Relaxed structures: Fd-3m La2Hf2O7(110) on P21/c Ca3WO6(010)

1 cell of La2Hf2O7(110) on 2 of Ca3WO6(010), with [1-10] along [101]; the film is strained by +5.0% and +2.8% in the plane and −2.4% along its normal. The learned potential PET-MAD placed the film on the substrate, for up to three pairs of terminations. DFT then relaxed up to 6 Å on each side of the interface, with the rest of the substrate held and the rest of the film rigid, and the same atoms of each slab alone.

The strained slab of Fd-3m La2Hf2O7(110) alone (20 Hf, 20 La and 70 O atoms), relaxed in r2SCAN+rVV10:
110
Lattice="-0.049 7.967 0 -11.0363 0 0 0 0 32" pbc="T T F"
O -3.887 3.02 6.56
O -3.723 7.68 6.588
La -2.34 5.825 6.788
Hf -2.639 1.522 6.89
O -1.107 2.925 7.109
O -1.108 7.846 7.105
La -5.184 3.455 8.489
O -3.72 5.493 8.548
O -0.632 5.476 8.515
O -6.731 5.453 8.56
La -5.286 7.428 8.607
O -6.42 1.473 8.651
O -3.295 1.465 8.689
Hf -11.047 3.411 8.703
O -10.218 1.494 8.827
Hf -11.017 7.553 8.765
O -9.336 3.905 9.767
O -9.378 7.005 9.861
La -8.095 1.601 10.146
O -1.222 3.175 10.213
Hf -7.919 5.444 10.216
O -1.235 7.758 10.241
La -2.619 5.434 10.539
Hf -2.608 1.476 10.589
O -3.903 3.074 10.79
O -6.718 3.804 10.793
O -6.676 7.053 10.777
O -3.933 7.847 10.802
O -9.4 1.461 12.239
O -8.891 5.462 12.218
O -1.573 1.526 12.315
Hf -5.331 3.438 12.292
O -4.417 5.447 12.283
O -1.046 5.425 12.326
La -10.648 7.337 12.306
Hf -5.356 7.463 12.298
O -6.057 1.465 12.367
La -10.779 3.423 12.365
O -3.886 3.074 13.807
O -6.666 3.84 13.804
O -6.686 7.06 13.807
O -3.912 7.82 13.804
La -8.022 1.465 14.139
Hf -2.505 1.466 14.139
Hf -8.045 5.449 14.14
La -2.529 5.449 14.137
O -1.144 3.078 14.474
O -9.406 3.839 14.477
O -9.426 7.06 14.473
O -1.172 7.821 14.472
O -9.919 1.466 15.99
O -6.6 1.463 15.991
O -3.395 1.462 15.992
Hf -10.795 3.458 15.992
La -5.276 3.457 15.991
O -7.154 5.446 15.992
O -0.63 5.449 15.996
O -3.95 5.453 15.991
Hf -10.818 7.441 15.991
La -5.298 7.442 15.992
O -1.144 3.076 17.512
O -9.406 3.836 17.509
O -9.428 7.057 17.512
O -1.173 7.823 17.509
La -8.023 1.466 17.841
Hf -2.502 1.465 17.845
Hf -8.048 5.45 17.844
La -2.529 5.448 17.843
O -3.884 3.077 18.178
O -6.666 3.837 18.177
O -6.686 7.061 18.178
O -3.913 7.823 18.181
O -9.443 1.469 19.696
O -6.123 1.465 19.701
O -1.611 1.462 19.696
La -10.792 3.458 19.696
Hf -5.276 3.458 19.695
O -8.938 5.446 19.697
O -4.426 5.449 19.695
O -1.106 5.446 19.696
La -10.818 7.441 19.695
Hf -5.301 7.442 19.697
O -3.879 3.091 21.204
O -6.692 3.83 21.175
O -6.651 7.021 21.204
O -3.912 7.812 21.196
Hf -2.623 1.465 21.44
La -2.641 5.42 21.48
Hf -7.946 5.436 21.705
La -8.052 1.579 21.755
O -1.224 3.15 21.792
O -1.237 7.771 21.783
O -9.379 3.88 22.108
O -9.385 7.009 22.091
O -10.188 1.487 23.187
Hf -10.994 7.55 23.242
O -6.432 1.465 23.301
O -3.34 1.451 23.318
Hf -11.037 3.388 23.296
O -6.802 5.447 23.415
La -5.354 7.396 23.393
La -5.224 3.447 23.53
O -3.732 5.497 23.462
O -0.605 5.462 23.485
O -1.125 2.894 24.872
O -1.123 7.835 24.883
Hf -2.659 1.506 25.113
La -2.347 5.844 25.215
O -3.923 3.003 25.446
O -3.726 7.66 25.434

The interface (42 Ca, 20 Hf, 20 La, 154 O and 14 W atoms), relaxed in r2SCAN+rVV10:
250
Lattice="-0.049 7.967 0 -11.0363 0 0 0 0 53.76" pbc="T T F"
O -7.287 7.2 6.805
O -1.769 7.2 6.805
O -9.89 0.306 7.324
O -4.372 0.306 7.324
O -7.635 1.782 7.948
O -2.117 1.782 7.948
Ca -11.07 6.349 8.087
Ca -5.552 6.349 8.087
W -8.293 7.961 8.063
W -2.775 7.961 8.063
Ca -8.188 3.916 8.394
Ca -2.67 3.916 8.394
O -8.893 6.034 8.498
O -3.374 6.034 8.498
Ca -10.986 1.694 8.784
Ca -5.468 1.694 8.784
O -6.327 4.478 9.41
O -0.809 4.478 9.41
O -6.805 7.63 9.381
O -1.287 7.63 9.381
O -9.258 0.382 9.894
O -3.74 0.382 9.894
O -9.524 3.42 10.074
O -4.006 3.42 10.074
Ca -8.261 6.134 10.718
Ca -2.743 6.134 10.718
O -6.215 2.172 10.914
O -0.697 2.172 10.914
W -5.548 3.963 11.148
W -0.03 3.963 11.148
Ca -5.578 7.935 11.214
Ca -0.06 7.935 11.214
O -10.417 5.74 11.431
O -4.899 5.74 11.431
Ca -8.421 1.905 11.452
Ca -2.903 1.905 11.452
O -7.119 4.434 12.083
O -1.601 4.434 12.083
O -7.405 7.401 12.448
O -1.887 7.401 12.448
O -10.14 3.417 12.749
O -4.622 3.417 12.749
O -9.85 0.404 13.036
O -4.332 0.404 13.036
O -7.649 1.795 13.74
O -2.131 1.795 13.74
Ca -5.647 6.024 13.704
Ca -0.129 6.024 13.704
W -8.277 0 14.051
W -2.759 0 14.051
Ca -8.302 3.983 14.051
Ca -2.784 3.983 14.051
Ca -10.956 1.944 14.399
Ca -5.438 1.944 14.399
O -8.954 6.172 14.362
O -3.436 6.172 14.362
O -6.753 7.563 15.067
O -1.235 7.563 15.067
O -6.464 4.55 15.353
O -0.945 4.55 15.353
O -9.198 0.566 15.655
O -3.68 0.566 15.655
O -9.488 3.579 15.941
O -3.97 3.579 15.941
O -6.171 2.189 16.646
O -0.653 2.189 16.646
Ca -8.221 5.927 16.609
Ca -2.703 5.927 16.609
Ca -5.518 0 16.957
Ca 0 0 16.957
W -5.543 3.983 16.957
W -0.025 3.983 16.957
Ca -8.382 2.04 17.305
Ca -2.864 2.04 17.305
O -10.433 5.778 17.268
O -4.915 5.778 17.268
O -7.116 4.388 17.973
O -1.597 4.388 17.973
O -7.405 7.401 18.259
O -1.887 7.401 18.259
O -10.14 3.417 18.561
O -4.622 3.417 18.561
O -9.85 0.404 18.847
O -4.332 0.404 18.847
Ca -5.647 6.024 19.515
Ca -0.129 6.024 19.515
O -7.649 1.795 19.552
O -2.131 1.795 19.552
W -8.277 0 19.863
W -2.759 0 19.863
Ca -8.302 3.983 19.863
Ca -2.784 3.983 19.863
Ca -10.956 1.944 20.21
Ca -5.438 1.944 20.21
O -8.954 6.172 20.174
O -3.436 6.172 20.174
O -6.753 7.563 20.879
O -1.235 7.563 20.879
O -6.464 4.55 21.165
O -0.945 4.55 21.165
O -9.216 0.616 21.422
O -3.67 0.549 21.456
O -4.014 3.465 21.637
O -9.46 3.629 21.858
O -6.232 2.183 22.436
O -0.614 2.234 22.517
Ca -8.189 5.907 22.464
Ca -2.658 6.065 22.473
Ca -11.007 0.025 22.68
W -5.498 3.933 22.702
Ca -5.565 7.958 22.718
W -0.033 4.026 22.807
O -4.853 5.74 23.016
O -10.427 5.825 23.023
Ca -8.387 1.963 23.133
Ca -2.829 1.938 23.166
O -7 4.406 23.884
O -1.561 4.513 23.895
O -7.373 7.441 23.999
O -1.8 7.612 24.044
O -4.487 3.295 24.174
O -4.219 0.417 24.504
O -10.173 3.521 24.522
O -9.82 0.308 24.551
Ca -5.662 6.029 25.133
Ca -0.085 6.212 25.166
O -7.717 1.831 25.294
O -2.181 1.954 25.494
Ca -5.536 1.784 25.718
Ca -8.211 3.977 25.728
Ca -3.099 4.033 25.702
W -8.36 7.938 25.733
W -2.769 0.041 25.765
Ca -11.016 1.648 25.851
O -3.448 6.261 25.872
O -8.915 6.151 25.95
O -6.623 7.653 26.492
O -5.396 3.888 26.6
O -1.196 7.67 26.582
O -9.218 0.713 27.107
O -3.823 0.727 27.195
Hf -5.543 3.955 28.544
La -5.507 7.479 28.508
O -4.2 5.497 28.624
O -6.998 5.289 28.69
O -6.573 2.117 28.807
O -4.45 3.337 30.208
O -1.286 3.643 30.257
La -2.54 5.682 30.281
O -7.259 7.615 30.307
O -1.036 7.62 30.266
La -2.443 1.593 30.375
Hf -7.806 1.698 30.36
O -8.628 3.628 30.441
O -3.988 7.737 30.362
Hf -7.937 5.599 30.459
O -9.45 1.209 31.552
O -9.551 6.015 31.571
La -10.705 3.646 31.827
O -6.569 5.255 31.796
O -6.597 1.933 31.875
Hf -10.931 7.618 31.935
Hf -5.133 3.57 32.118
La -5.22 7.66 32.208
O -1.113 1.294 32.429
O -3.854 5.166 32.394
O -3.868 2.001 32.495
O -1.127 5.997 32.479
O -9.392 3.562 33.913
O -6.117 3.669 33.938
O -10.011 7.667 33.894
La -8.203 1.464 33.952
Hf -2.456 1.637 33.996
O -1.716 3.603 34.041
Hf -2.485 5.568 33.965
O -6.792 7.531 34.008
O -3.409 7.579 33.962
La -7.96 5.461 34.055
O -1.107 1.218 35.471
O -3.887 1.984 35.474
O -3.91 5.205 35.472
O -1.136 5.965 35.475
La -10.787 3.592 35.806
Hf -5.268 3.591 35.806
Hf -10.813 7.576 35.808
La -5.293 7.575 35.804
O -9.403 1.218 36.144
O -6.629 1.98 36.141
O -6.65 5.204 36.139
O -9.432 5.964 36.14
Hf -8.014 1.599 37.66
La -2.497 1.6 37.658
O -8.89 3.591 37.657
O -4.377 3.595 37.659
O -1.173 3.595 37.658
Hf -8.04 5.583 37.658
La -2.523 5.582 37.659
O -7.192 7.576 37.663
O -3.872 7.572 37.658
O -0.668 7.579 37.659
O -9.403 1.221 39.176
O -6.629 1.981 39.179
O -6.649 5.201 39.176
O -9.43 5.967 39.179
La -10.786 3.591 39.509
Hf -5.271 3.592 39.513
Hf -10.81 7.574 39.511
La -5.293 7.576 39.51
O -1.107 1.22 39.844
O -3.889 1.981 39.845
O -3.909 5.202 39.849
O -1.135 5.963 39.846
La -8.017 1.599 41.363
Hf -2.497 1.6 41.363
O -9.366 3.588 41.363
O -6.162 3.595 41.364
O -1.65 3.592 41.368
La -8.04 5.583 41.363
Hf -2.521 5.583 41.364
O -9.92 7.579 41.364
O -6.716 7.578 41.363
O -3.396 7.575 41.362
O -1.08 1.227 42.843
O -3.894 1.966 42.871
O -3.91 5.212 42.863
O -1.171 6.003 42.872
Hf -5.15 3.592 43.107
La -5.181 7.605 43.147
La -10.758 3.478 43.422
O -6.585 5.254 43.45
Hf -10.912 7.589 43.372
O -6.548 1.907 43.459
O -9.431 1.177 43.775
O -9.473 6.015 43.758
O -8.621 3.57 44.855
Hf -7.864 5.475 44.909
Hf -7.772 1.669 44.964
O -4.433 3.607 44.985
O -1.341 3.592 44.968
La -2.468 5.628 45.06
O -4.09 7.528 45.129
O -1.02 7.577 45.082
La -2.549 1.61 45.197
O -7.217 7.562 45.153
O -6.648 2.164 46.539
O -6.699 5.19 46.55
Hf -5.114 3.551 46.781
La -5.475 7.181 46.882
O -3.85 2.055 47.113
O -4.096 5.365 47.102
